Relaxed structures from a DFT study of S substituting for Si at the (131) twin boundary in C54 TiSi2

They can include metastable forms and reference structures, such as a clean host or a free molecule. Learned potentials proposed many of the starting structures, and made any amorphous part.

A periodic cell (SSi95Ti48), relaxed in r2SCAN with the first 24 atoms held:
144
Lattice="6.2638 7.4844 0 -3.5063 7.4844 0 0 0 27.4326" pbc="T T T"
Ti 1.402 2.964 0.413
Si 0.336 5.353 0.404
Si -0.906 8.06 0.448
Si 3.979 8.061 0.448
Ti 2.78 10.448 0.413
Si 1.715 12.837 0.404
Si 0.205 0.773 0.925
Si 1.583 8.257 0.925
Ti -2.142 5.871 0.962
Ti 2.743 5.87 0.962
Si -1.057 3.393 1.124
Si 0.322 10.877 1.124
Si 1.327 4.375 25.55
Ti 0.109 6.912 25.626
Ti 4.994 6.912 25.626
Si 2.706 11.86 25.55
Si -0.995 9.371 25.68
Si 3.89 9.371 25.68
Si -2.344 6.435 25.895
Si 2.541 6.435 25.895
Si 0.037 1.687 26.008
Si 1.417 9.171 26.008
Ti -1.098 4.062 26.09
Ti 0.281 11.545 26.09
Ti 0.251 6.977 2.623
Ti 5.136 6.977 2.622
Si 1.451 4.506 2.733
Si -0.924 9.436 2.664
Si 3.961 9.435 2.665
Si 2.83 11.99 2.731
Ti 0.149 2.38 3.226
Si -0.997 4.836 3.224
Si 3.888 4.837 3.223
Ti 1.528 9.865 3.227
Si -2.196 7.372 3.286
Si 2.689 7.373 3.288
Ti 2.605 3.529 4.982
Si 1.429 6.002 4.957
Si 0.275 8.526 4.996
Si 5.16 8.527 5.002
Ti 3.983 11.011 4.985
Si 2.806 13.488 4.956
Ti -1.014 6.395 5.526
Ti 3.87 6.394 5.53
Si -2.172 8.866 5.491
Si 2.712 8.866 5.494
Si 0.162 3.915 5.563
Si 1.543 11.399 5.556
Si -1.109 2.505 7.202
Ti -3.437 7.522 7.247
Ti 1.448 7.525 7.248
Si 0.274 10.002 7.202
Si -2.27 5.06 7.288
Si 2.609 5.062 7.291
Ti 1.327 2.919 7.804
Si 0.162 5.403 7.792
Si -0.994 7.914 7.827
Si 3.888 7.912 7.849
Ti 2.721 10.404 7.808
Si 1.544 12.885 7.782
Si 0.021 1.564 9.518
Ti -1.108 4.038 9.511
Si -2.247 6.536 9.518
Si 2.604 6.543 9.531
Si 1.436 9.069 9.487
Ti 0.275 11.539 9.515
Si -1.063 9.442 9.946
Si 1.329 4.454 10.096
Si 3.856 9.395 10.065
Si 2.739 11.953 10.071
Ti 5.055 6.913 10.166
Ti 0.171 6.969 10.23
Si 1.447 10.676 11.731
Si 0.065 3.106 11.779
Ti -2.11 8.077 11.838
Ti 2.61 8.063 11.9
Si -1.121 5.568 11.969
Si 3.752 5.618 11.977
Si 5.155 8.534 12.25
Si 1.355 5.753 12.335
S 0.253 8.683 12.307
Si 2.739 13.305 12.307
Ti 2.5 3.383 12.361
Ti 3.857 10.892 12.38
Si 0.99 2.045 14.085
Ti -0.036 4.467 14.133
Ti 1.347 11.986 14.116
Si -1.3 6.854 14.199
Si 3.638 6.889 14.164
Si 2.433 9.63 14.185
Si 1.127 6.629 14.712
Ti -0.009 9.032 14.684
Ti 4.869 9.072 14.743
Si 2.518 14.156 14.709
Si 2.426 4.008 14.842
Si 3.804 11.563 14.854
Ti 2.487 7.973 16.334
Si -1.22 5.513 16.417
Si 3.665 5.505 16.368
Ti -2.401 7.968 16.38
Si 1.279 10.447 16.45
Si -0.089 2.954 16.473
Ti 1.219 5.082 16.951
Si 0.053 7.581 17.029
Si 4.929 7.567 17.039
Si -1.151 10.111 16.961
Si 3.731 10.121 16.966
Ti 2.59 12.57 16.973
Si -0.056 1.476 18.697
Ti -1.232 3.948 18.72
Si -2.409 6.43 18.747
Si 2.476 6.433 18.726
Si 1.327 8.963 18.691
Ti 0.147 11.434 18.708
Si 0.043 6.093 19.237
Si 4.924 6.097 19.238
Si 1.212 3.567 19.297
Ti -1.114 8.571 19.264
Ti 3.767 8.57 19.272
Si 2.588 11.052 19.303
Si 2.494 4.977 20.933
Si 3.871 12.46 20.94
Ti 1.317 7.446 20.984
Ti 6.2 7.445 20.99
Si 0.152 9.921 21.017
Si 5.037 9.918 21.023
Si 1.223 2.092 21.524
Si 2.6 9.577 21.526
Ti 0.054 4.577 21.556
Si -1.123 7.056 21.591
Si 3.76 7.054 21.592
Ti 1.432 12.062 21.558
Ti 2.498 3.451 23.246
Ti 3.876 10.935 23.249
Si 1.346 5.939 23.278
Si 0.152 8.454 23.252
Si 5.037 8.454 23.253
Si 2.725 13.423 23.282
Si 0.053 3.067 23.84
Si -1.085 5.582 23.777
Si 3.8 5.582 23.778
Si 1.431 10.55 23.841
Ti -2.284 8.08 23.871
Ti 2.6 8.079 23.871

A periodic cell (SSi95Ti48), relaxed in r2SCAN with the first 24 atoms held:
144
Lattice="6.2638 7.4844 0 -3.5063 7.4844 0 0 0 27.4326" pbc="T T T"
Ti 1.402 2.964 0.413
Si 0.336 5.353 0.404
Si -0.906 8.06 0.448
Si 3.979 8.061 0.448
Ti 2.78 10.448 0.413
Si 1.715 12.837 0.404
Si 0.205 0.773 0.925
Si 1.583 8.257 0.925
Ti -2.142 5.871 0.962
Ti 2.743 5.87 0.962
Si -1.057 3.393 1.124
Si 0.322 10.877 1.124
Si 1.327 4.375 25.55
Ti 0.109 6.912 25.626
Ti 4.994 6.912 25.626
Si 2.706 11.86 25.55
Si -0.995 9.371 25.68
Si 3.89 9.371 25.68
Si -2.344 6.435 25.895
Si 2.541 6.435 25.895
Si 0.037 1.687 26.008
Si 1.417 9.171 26.008
Ti -1.098 4.062 26.09
Ti 0.281 11.545 26.09
Ti 0.256 6.976 2.623
Ti 5.141 6.976 2.623
Si 1.457 4.503 2.731
Si -0.918 9.434 2.666
Si 3.966 9.434 2.666
Si 2.836 11.988 2.731
Ti 0.155 2.379 3.225
Si -0.99 4.836 3.222
Si 3.895 4.836 3.224
Ti 1.534 9.864 3.227
Si -2.192 7.372 3.287
Si 2.694 7.372 3.288
Ti 2.616 3.527 4.985
Si 1.439 6.002 4.96
Si 0.286 8.527 5.005
Si 5.17 8.527 5.002
Ti 3.994 11.009 4.981
Si 2.817 13.485 4.956
Ti -1.005 6.393 5.522
Ti 3.88 6.394 5.526
Si -2.159 8.865 5.493
Si 2.725 8.866 5.497
Si 0.173 3.913 5.556
Si 1.554 11.396 5.559
Si -1.092 2.51 7.201
Ti -3.424 7.525 7.246
Si 0.289 9.999 7.208
Si -2.262 5.053 7.281
Si 2.625 5.06 7.29
Ti 1.463 7.527 7.253
Ti 1.351 2.917 7.809
Si 0.177 5.402 7.782
Si -0.985 7.913 7.841
Ti 2.73 10.399 7.818
Si 1.56 12.886 7.788
Si 3.905 7.917 7.85
Si 0.075 1.563 9.53
Ti -1.094 4.046 9.501
Si -2.252 6.515 9.493
Si 2.636 6.536 9.514
Si 1.454 9.051 9.543
Ti 0.286 11.539 9.509
Si -0.985 9.421 10.032
Si 1.355 4.438 10.096
Si 3.893 9.41 10.052
Si 2.735 11.919 10.115
Ti 0.183 6.919 10.171
Ti 5.078 6.923 10.182
Si 0.068 3.137 11.755
Ti -2.153 8.037 11.772
Si 1.435 10.625 11.79
Ti 2.72 8.079 11.859
Si -1.111 5.577 11.957
Si 3.766 5.608 11.955
Si 1.356 5.851 12.287
Si 0.277 8.574 12.252
Si 5.202 8.569 12.283
Si 2.74 13.296 12.328
Ti 2.468 3.438 12.397
Ti 3.868 10.896 12.385
Si 0.85 1.853 13.981
Ti 0.03 4.489 14.128
Si -1.318 6.928 14.125
Si 2.315 9.566 14.083
Ti 1.291 11.992 14.143
Si 3.593 6.909 14.158
Si 1.087 6.775 14.631
Ti -0.105 9.134 14.745
Si 2.482 14.174 14.723
S 2.445 3.941 14.776
Ti 4.773 9.078 14.767
Si 3.787 11.527 14.85
Si -1.22 5.517 16.366
Si 3.692 5.581 16.431
Ti -2.406 7.977 16.371
Ti 2.473 7.966 16.361
Si -0.106 2.932 16.486
Si 1.297 10.409 16.514
Ti 1.223 5.079 16.907
Si 0.037 7.566 17.039
Si -1.168 10.076 17.027
Si 3.722 10.13 16.958
Ti 2.589 12.577 16.953
Si 4.932 7.609 17.054
Si -0.061 1.494 18.698
Ti -1.24 3.95 18.712
Si -2.421 6.427 18.734
Si 2.451 6.428 18.739
Si 1.311 8.968 18.691
Ti 0.13 11.442 18.691
Si 0.026 6.096 19.231
Si 4.909 6.1 19.236
Si 1.202 3.578 19.308
Ti -1.129 8.557 19.284
Ti 3.755 8.571 19.275
Si 2.578 11.06 19.302
Si 2.49 4.98 20.935
Si 3.865 12.463 20.939
Ti 1.31 7.447 20.98
Ti 6.194 7.448 20.987
Si 0.145 9.925 21.018
Si 5.028 9.922 21.025
Si 1.214 2.096 21.526
Si 2.594 9.58 21.527
Ti 0.049 4.579 21.555
Si -1.131 7.057 21.591
Si 3.754 7.057 21.596
Ti 1.427 12.065 21.558
Ti 2.494 3.454 23.246
Ti 3.873 10.936 23.249
Si 1.342 5.939 23.28
Si 0.148 8.455 23.251
Si 5.033 8.456 23.254
Si 2.723 13.423 23.281
Si 0.05 3.068 23.842
Si -1.088 5.582 23.779
Si 3.797 5.584 23.778
Si 1.428 10.551 23.841
Ti -2.288 8.08 23.872
Ti 2.596 8.08 23.872

A periodic cell (SSi95Ti48), relaxed in r2SCAN with the first 24 atoms held:
144
Lattice="6.2638 7.4844 0 -3.5063 7.4844 0 0 0 27.4326" pbc="T T T"
Ti 1.402 2.964 0.413
Si 0.336 5.353 0.404
Si -0.906 8.06 0.448
Si 3.979 8.061 0.448
Ti 2.78 10.448 0.413
Si 1.715 12.837 0.404
Si 0.205 0.773 0.925
Si 1.583 8.257 0.925
Ti -2.142 5.871 0.962
Ti 2.743 5.87 0.962
Si -1.057 3.393 1.124
Si 0.322 10.877 1.124
Si 1.327 4.375 25.55
Ti 0.109 6.912 25.626
Ti 4.994 6.912 25.626
Si 2.706 11.86 25.55
Si -0.995 9.371 25.68
Si 3.89 9.371 25.68
Si -2.344 6.435 25.895
Si 2.541 6.435 25.895
Si 0.037 1.687 26.008
Si 1.417 9.171 26.008
Ti -1.098 4.062 26.09
Ti 0.281 11.545 26.09
Ti 0.242 6.97 2.621
Ti 5.127 6.97 2.621
Si 1.443 4.498 2.728
Si -0.932 9.428 2.663
Si 3.953 9.428 2.662
Si 2.821 11.982 2.728
Ti 0.14 2.371 3.231
Si -1.007 4.827 3.228
Si 3.878 4.827 3.228
Ti 1.518 9.856 3.23
Si -2.207 7.364 3.292
Si 2.678 7.363 3.291
Ti 2.585 3.51 4.983
Si 1.409 5.987 4.958
Si 0.255 8.514 5.004
Si 5.141 8.511 5.001
Ti 3.965 10.995 4.983
Si 2.788 13.469 4.959
Ti -1.036 6.377 5.531
Ti 3.849 6.375 5.528
Si -2.193 8.848 5.501
Si 2.693 8.847 5.497
Si 0.143 3.895 5.562
Si 1.522 11.379 5.564
Si -1.136 2.49 7.201
Si 0.241 9.973 7.205
Si -2.304 5.034 7.289
Si 2.584 5.03 7.284
Ti -3.465 7.504 7.259
Ti 1.42 7.505 7.256
Ti 1.304 2.888 7.822
Si 0.136 5.378 7.785
Si 3.86 7.894 7.844
Ti 2.68 10.374 7.817
Si 1.511 12.858 7.79
Si -1.025 7.897 7.861
Si 0.009 1.53 9.548
Ti -1.143 4.02 9.503
Si -2.299 6.498 9.519
Si 2.587 6.511 9.517
Si 1.381 9.024 9.541
Ti 0.237 11.501 9.516
Si 3.814 9.377 10.037
Si 1.311 4.428 10.079
Ti 5.019 6.873 10.143
Si -1.069 9.373 10.07
Si 2.68 11.886 10.114
Ti 0.137 6.885 10.15
Si -0.004 3.142 11.687
Si 1.401 10.582 11.82
Ti 2.618 8.04 11.867
Ti -2.274 8.071 11.949
Si -1.151 5.601 11.961
Si 3.736 5.585 11.957
Si 5.045 8.535 12.15
Si 0.2 8.525 12.196
Si 1.326 5.794 12.274
Si 2.706 13.275 12.283
Ti 2.423 3.407 12.411
Ti 3.837 10.894 12.373
S 1.064 2.102 14.051
Ti 0.03 4.46 14.116
Si 2.423 9.571 14.112
Ti 1.375 11.995 14.126
Si -1.201 6.855 14.157
Si 3.665 6.94 14.154
Si 1.192 6.722 14.634
Si 2.557 14.16 14.646
Ti -0.033 9.107 14.71
Ti 4.994 9.118 14.69
Si 3.841 11.547 14.844
Si 2.499 4.195 14.893
Ti -2.36 8.043 16.301
Si -1.181 5.551 16.387
Si 3.724 5.572 16.425
Ti 2.525 8.003 16.357
Si 1.325 10.473 16.454
Si -0.089 3.009 16.564
Ti 2.645 12.599 16.949
Ti 1.257 5.127 16.956
Si 0.079 7.615 17.019
Si 4.988 7.626 17.017
Si 3.755 10.145 16.966
Si -1.102 10.167 16.98
Si -0.018 1.501 18.705
Ti -1.205 3.975 18.717
Si -2.376 6.456 18.738
Si 2.509 6.457 18.742
Si 1.354 8.984 18.695
Ti 0.181 11.464 18.717
Si 0.069 6.126 19.227
Si 4.96 6.124 19.229
Si 1.243 3.592 19.3
Ti -1.085 8.595 19.266
Ti 3.8 8.59 19.262
Si 2.618 11.071 19.298
Si 2.515 4.997 20.939
Si 3.893 12.481 20.935
Ti 1.336 7.464 20.988
Ti 6.222 7.464 20.986
Si 0.173 9.939 21.023
Si 5.056 9.939 21.022
Si 1.241 2.106 21.527
Si 2.62 9.592 21.521
Ti 0.074 4.595 21.554
Si -1.104 7.073 21.587
Si 3.781 7.074 21.588
Ti 1.453 12.079 21.552
Ti 2.508 3.462 23.249
Ti 3.886 10.946 23.247
Si 1.357 5.949 23.281
Si 0.162 8.463 23.254
Si 5.048 8.463 23.255
Si 2.736 13.433 23.28
Si 0.061 3.074 23.838
Si -1.076 5.589 23.774
Si 3.81 5.59 23.775
Si 1.441 10.558 23.838
Ti -2.275 8.086 23.869
Ti 2.61 8.086 23.869

A periodic cell (SSi95Ti48), relaxed in r2SCAN with the first 24 atoms held:
144
Lattice="6.2638 7.4844 0 -3.5063 7.4844 0 0 0 27.4326" pbc="T T T"
Ti 1.402 2.964 0.413
Si 0.336 5.353 0.404
Si -0.906 8.06 0.448
Si 3.979 8.061 0.448
Ti 2.78 10.448 0.413
Si 1.715 12.837 0.404
Si 0.205 0.773 0.925
Si 1.583 8.257 0.925
Ti -2.142 5.871 0.962
Ti 2.743 5.87 0.962
Si -1.057 3.393 1.124
Si 0.322 10.877 1.124
Si 1.327 4.375 25.55
Ti 0.109 6.912 25.626
Ti 4.994 6.912 25.626
Si 2.706 11.86 25.55
Si -0.995 9.371 25.68
Si 3.89 9.371 25.68
Si -2.344 6.435 25.895
Si 2.541 6.435 25.895
Si 0.037 1.687 26.008
Si 1.417 9.171 26.008
Ti -1.098 4.062 26.09
Ti 0.281 11.545 26.09
Ti 0.249 6.975 2.624
Ti 5.133 6.975 2.623
Si 1.449 4.503 2.73
Si -0.926 9.432 2.664
Si 3.959 9.433 2.665
Si 2.827 11.988 2.731
Ti 0.147 2.378 3.23
Si -1 4.833 3.225
Si 3.885 4.833 3.226
Ti 1.525 9.862 3.231
Si -2.199 7.369 3.29
Si 2.686 7.37 3.292
Ti 2.599 3.52 4.985
Si 1.424 5.997 4.961
Si 0.269 8.523 5.005
Si 5.153 8.527 5.008
Ti 3.978 11.006 4.986
Si 2.802 13.481 4.962
Ti -1.02 6.388 5.532
Ti 3.865 6.39 5.533
Si -2.177 8.858 5.497
Si 2.705 8.861 5.499
Si 0.158 3.908 5.561
Si 1.536 11.391 5.562
Si -1.116 2.509 7.203
Si 0.265 9.994 7.209
Si -2.281 5.047 7.293
Si 2.603 5.049 7.29
Ti -3.444 7.523 7.258
Ti 1.44 7.52 7.258
Ti 1.325 2.906 7.818
Si 0.154 5.391 7.787
Ti 2.705 10.39 7.829
Si 1.535 12.878 7.789
Si -1.004 7.913 7.854
Si 3.884 7.919 7.854
Si 0.035 1.561 9.539
Ti -1.117 4.044 9.519
Si -2.272 6.524 9.518
Si 2.612 6.529 9.507
Si 1.403 9.037 9.544
Ti 0.264 11.52 9.511
Si 1.335 4.445 10.106
Ti 0.164 6.899 10.148
Ti 5.051 6.912 10.145
Si -1.036 9.402 10.051
Si 3.83 9.393 10.053
Si 2.71 11.917 10.115
Si 0.075 3.173 11.798
Si 3.759 5.509 11.79
Si 1.448 10.598 11.816
Ti -2.206 8.068 11.884
Si -1.129 5.609 11.954
Ti 2.695 8.05 11.973
Si 5.166 8.632 12.115
Si 0.248 8.55 12.18
Si 1.353 5.812 12.303
Si 2.706 13.317 12.294
Ti 2.492 3.433 12.38
Ti 3.867 10.92 12.375
Si 1.009 2.102 14.098
Ti -0.034 4.51 14.119
Si -1.243 6.917 14.141
Si 2.369 9.685 14.112
Ti 1.322 12.064 14.122
S 3.665 6.97 14.228
Si 1.094 6.698 14.671
Ti 0.006 9.082 14.692
Ti 4.851 9.052 14.687
Si 2.618 14.167 14.666
Si 3.807 11.567 14.847
Si 2.419 4.049 14.856
Ti 2.522 7.97 16.322
Si -0.086 2.969 16.445
Si -1.208 5.535 16.39
Ti -2.385 7.996 16.358
Si 3.676 5.471 16.492
Si 1.308 10.449 16.465
Ti 1.229 5.111 16.936
Si -1.135 10.137 16.945
Si 3.746 10.124 16.945
Si 0.07 7.604 17.03
Ti 2.606 12.591 16.952
Si 4.958 7.581 17.075
Si -0.048 1.501 18.69
Ti -1.228 3.96 18.704
Si -2.401 6.443 18.736
Si 2.479 6.441 18.744
Si 1.337 8.973 18.696
Ti 0.156 11.434 18.721
Si 0.043 6.106 19.225
Si 4.928 6.103 19.236
Si 1.216 3.586 19.291
Ti -1.108 8.583 19.255
Ti 3.777 8.58 19.267
Si 2.601 11.06 19.294
Si 2.498 4.982 20.935
Si 3.877 12.468 20.932
Ti 1.32 7.45 20.983
Ti 6.205 7.454 20.983
Si 0.158 9.925 21.017
Si 5.041 9.93 21.018
Si 1.227 2.099 21.519
Si 2.606 9.58 21.523
Ti 0.059 4.586 21.551
Si -1.12 7.062 21.588
Si 3.766 7.061 21.593
Ti 1.438 12.067 21.554
Ti 2.5 3.453 23.247
Si 5.04 8.459 23.25
Ti 3.878 10.94 23.246
Si 1.348 5.942 23.28
Si 0.155 8.456 23.251
Si 2.727 13.428 23.278
Si 0.054 3.07 23.839
Si -1.083 5.585 23.775
Si 3.802 5.584 23.776
Si 1.433 10.552 23.84
Ti -2.282 8.083 23.868
Ti 2.603 8.082 23.869

A periodic cell (SSi95Ti48), relaxed in r2SCAN with the first 24 atoms held:
144
Lattice="6.2638 7.4844 0 -3.5063 7.4844 0 0 0 27.4326" pbc="T T T"
Ti 1.402 2.964 0.413
Si 0.336 5.353 0.404
Si -0.906 8.06 0.448
Si 3.979 8.061 0.448
Ti 2.78 10.448 0.413
Si 1.715 12.837 0.404
Si 0.205 0.773 0.925
Si 1.583 8.257 0.925
Ti -2.142 5.871 0.962
Ti 2.743 5.87 0.962
Si -1.057 3.393 1.124
Si 0.322 10.877 1.124
Si 1.327 4.375 25.55
Ti 0.109 6.912 25.626
Ti 4.994 6.912 25.626
Si 2.706 11.86 25.55
Si -0.995 9.371 25.68
Si 3.89 9.371 25.68
Si -2.344 6.435 25.895
Si 2.541 6.435 25.895
Si 0.037 1.687 26.008
Si 1.417 9.171 26.008
Ti -1.098 4.062 26.09
Ti 0.281 11.545 26.09
Ti 0.259 6.977 2.622
Ti 5.145 6.977 2.622
Si 1.46 4.506 2.732
Si -0.915 9.435 2.667
Si 3.97 9.435 2.666
Si 2.839 11.99 2.731
Ti 0.159 2.382 3.224
Si -0.986 4.838 3.22
Si 3.899 4.838 3.219
Ti 1.538 9.867 3.224
Si -2.187 7.375 3.286
Si 2.698 7.373 3.284
Ti 2.623 3.531 4.982
Si 1.446 6.006 4.958
Si 0.293 8.533 5.003
Si 5.179 8.531 5.003
Ti 4.002 11.013 4.981
Si 2.825 13.489 4.957
Ti -0.996 6.4 5.523
Ti 3.888 6.398 5.521
Si -2.151 8.871 5.493
Si 2.734 8.869 5.488
Si 0.182 3.918 5.555
Si 1.561 11.4 5.552
Si -1.078 2.516 7.199
Ti -3.41 7.53 7.248
Ti 1.475 7.534 7.247
Si 0.3 10.005 7.203
Si -2.248 5.059 7.278
Si 2.638 5.063 7.285
Ti 1.364 2.926 7.812
Si 0.193 5.413 7.783
Si -0.968 7.928 7.844
Si 3.915 7.922 7.839
Ti 2.742 10.405 7.807
Si 1.571 12.891 7.779
Si 0.089 1.572 9.529
Ti -1.072 4.058 9.497
Si -2.226 6.538 9.508
Si 2.652 6.538 9.511
Si 1.469 9.057 9.534
Ti 0.303 11.545 9.506
Si -0.971 9.424 10.045
Si 3.91 9.425 10.033
Si 1.375 4.454 10.11
Ti 5.09 6.923 10.145
Si 2.753 11.929 10.093
Ti 0.21 6.927 10.172
Si 0.094 3.149 11.761
Ti -2.129 8.079 11.828
Ti 2.759 8.079 11.835
Si 1.469 10.627 11.777
Si -1.087 5.604 11.96
Si 3.812 5.613 11.978
Si 5.211 8.587 12.203
Si 2.768 13.298 12.213
Si 1.4 5.836 12.332
Si 0.324 8.572 12.254
Ti 2.517 3.433 12.375
Ti 3.888 10.916 12.383
Si 0.975 2.095 14.024
Si 2.344 9.524 14.047
Ti -0.046 4.494 14.112
Si -1.224 6.881 14.105
Si 3.469 6.875 14.155
Ti 1.373 12.033 14.151
Ti 4.852 8.975 14.726
Ti -0.073 9.059 14.744
Si 1.098 6.653 14.757
S 2.49 14.142 14.766
Si 2.409 4.034 14.861
Si 3.821 11.434 14.859
Ti -2.451 7.933 16.341
Si -0.117 2.937 16.44
Si -1.223 5.496 16.364
Si 3.604 5.514 16.422
Ti 2.456 7.974 16.375
Si 1.267 10.446 16.455
Ti 2.565 12.604 16.907
Ti 1.185 5.07 16.973
Si 0.015 7.568 17.05
Si -1.182 10.097 16.957
Si 3.704 10.111 16.977
Si 4.866 7.595 17.123
Si -0.076 1.489 18.716
Ti -1.251 3.945 18.707
Si -2.437 6.423 18.72
Si 2.45 6.425 18.747
Si 1.296 8.966 18.694
Ti 0.12 11.424 18.716
Si 0.013 6.094 19.241
Si 1.189 3.569 19.303
Si 4.9 6.079 19.254
Ti -1.142 8.564 19.272
Ti 3.742 8.572 19.282
Si 2.567 11.056 19.302
Si 2.477 4.973 20.943
Si 3.857 12.459 20.936
Ti 1.299 7.443 20.989
Ti 6.187 7.441 20.984
Si 0.134 9.915 21.021
Si 5.024 9.919 21.024
Si 1.208 2.089 21.532
Si 2.586 9.576 21.525
Ti 0.039 4.576 21.559
Si -1.139 7.052 21.594
Si 3.747 7.052 21.598
Ti 1.417 12.058 21.56
Ti 2.49 3.449 23.25
Ti 3.868 10.935 23.247
Si 1.338 5.936 23.282
Si 0.144 8.452 23.253
Si 5.028 8.453 23.253
Si 2.716 13.421 23.279
Si 0.044 3.066 23.843
Si -1.093 5.582 23.779
Si 3.793 5.581 23.78
Si 1.424 10.549 23.842
Ti -2.292 8.078 23.872
Ti 2.593 8.079 23.872

A periodic cell (SSi95Ti48), relaxed in r2SCAN with the first 24 atoms held:
144
Lattice="6.2638 7.4844 0 -3.5063 7.4844 0 0 0 27.4326" pbc="T T T"
Ti 1.402 2.964 0.413
Si 0.336 5.353 0.404
Si -0.906 8.06 0.448
Si 3.979 8.061 0.448
Ti 2.78 10.448 0.413
Si 1.715 12.837 0.404
Si 0.205 0.773 0.925
Si 1.583 8.257 0.925
Ti -2.142 5.871 0.962
Ti 2.743 5.87 0.962
Si -1.057 3.393 1.124
Si 0.322 10.877 1.124
Si 1.327 4.375 25.55
Ti 0.109 6.912 25.626
Ti 4.994 6.912 25.626
Si 2.706 11.86 25.55
Si -0.995 9.371 25.68
Si 3.89 9.371 25.68
Si -2.344 6.435 25.895
Si 2.541 6.435 25.895
Si 0.037 1.687 26.008
Si 1.417 9.171 26.008
Ti -1.098 4.062 26.09
Ti 0.281 11.545 26.09
Ti 0.254 6.974 2.623
Ti 5.139 6.974 2.623
Si 1.454 4.502 2.731
Si -0.921 9.432 2.667
Si 3.965 9.432 2.666
Si 2.834 11.986 2.731
Ti 0.153 2.377 3.229
Si -0.993 4.833 3.227
Si 3.892 4.833 3.224
Ti 1.531 9.861 3.227
Si -2.193 7.37 3.291
Si 2.691 7.369 3.289
Ti 2.611 3.521 4.984
Si 1.433 5.996 4.96
Si 0.281 8.523 5.005
Si 5.167 8.522 5.007
Ti 3.991 11.006 4.987
Si 2.814 13.481 4.963
Ti -1.009 6.389 5.532
Ti 3.875 6.386 5.525
Si -2.165 8.861 5.501
Si 2.721 8.859 5.495
Si 0.171 3.908 5.565
Si 1.548 11.391 5.559
Si -1.096 2.506 7.209
Si 0.278 9.989 7.207
Si 2.618 5.046 7.284
Si -2.265 5.051 7.295
Ti -3.426 7.519 7.257
Ti 1.455 7.52 7.252
Ti 1.343 2.908 7.826
Si 0.176 5.395 7.796
Si 3.896 7.905 7.842
Ti 2.721 10.392 7.81
Si 1.55 12.877 7.785
Si -0.986 7.912 7.86
Si 0.068 1.55 9.547
Ti -1.095 4.043 9.515
Si -2.251 6.525 9.524
Si 2.625 6.512 9.503
Si 1.443 9.045 9.543
Ti 0.28 11.525 9.511
Si 3.886 9.406 10.024
Si 1.35 4.428 10.12
Si -1 9.401 10.069
Si 2.731 11.919 10.103
Ti 0.187 6.915 10.181
Ti 5.062 6.898 10.154
Si 0.078 3.131 11.813
Ti 2.712 8.036 11.795
Si 1.448 10.6 11.761
Ti -2.191 8.062 11.88
Si -1.114 5.604 11.968
Si 3.775 5.581 11.957
Si 5.149 8.562 12.18
Si 1.366 5.813 12.318
Si 0.292 8.549 12.311
Si 2.737 13.29 12.309
Ti 2.502 3.414 12.393
Ti 3.874 10.913 12.354
Si 2.364 9.498 13.945
Si 1.007 2.098 14.099
Ti -0.035 4.525 14.13
Si 3.594 6.944 14.121
Si -1.247 6.953 14.167
Ti 1.339 11.964 14.165
Si 1.134 6.721 14.708
Ti 4.856 9.091 14.692
Si 2.501 14.187 14.659
Ti 0.003 9.159 14.827
Si 3.802 11.512 14.827
Si 2.379 4.073 14.87
Si -1.239 5.529 16.348
Si 3.608 5.651 16.334
Ti -2.411 7.983 16.343
Si -0.093 2.997 16.414
Ti 2.455 8.058 16.366
S 1.293 10.449 16.522
Si 3.836 10.129 16.942
Ti 2.545 12.544 16.93
Ti 1.205 5.112 16.97
Si 4.924 7.606 17.028
Si -1.274 10.147 16.974
Si 0.025 7.546 17.074
Si -0.061 1.497 18.696
Ti -1.233 3.97 18.71
Si -2.426 6.43 18.721
Si 2.475 6.434 18.749
Si 1.314 8.95 18.742
Ti 0.168 11.43 18.653
Si 0.031 6.116 19.237
Si 4.917 6.102 19.221
Si 1.216 3.589 19.312
Ti -1.127 8.581 19.258
Ti 3.761 8.586 19.256
Si 2.596 11.051 19.351
Si 2.494 4.989 20.939
Si 3.87 12.482 20.933
Ti 1.314 7.447 20.995
Ti 6.196 7.453 20.975
Si 0.142 9.929 21.019
Si 5.032 9.927 21.021
Si 1.214 2.098 21.521
Si 2.592 9.584 21.524
Ti 0.053 4.584 21.552
Si -1.129 7.068 21.593
Si 3.762 7.064 21.588
Ti 1.43 12.068 21.557
Ti 2.496 3.454 23.243
Ti 3.874 10.94 23.244
Si 1.346 5.939 23.28
Si 0.149 8.459 23.253
Si 5.035 8.459 23.25
Si 2.723 13.429 23.277
Si 0.051 3.07 23.841
Si -1.086 5.586 23.776
Si 3.799 5.584 23.778
Si 1.43 10.554 23.842
Ti -2.287 8.083 23.87
Ti 2.599 8.081 23.869
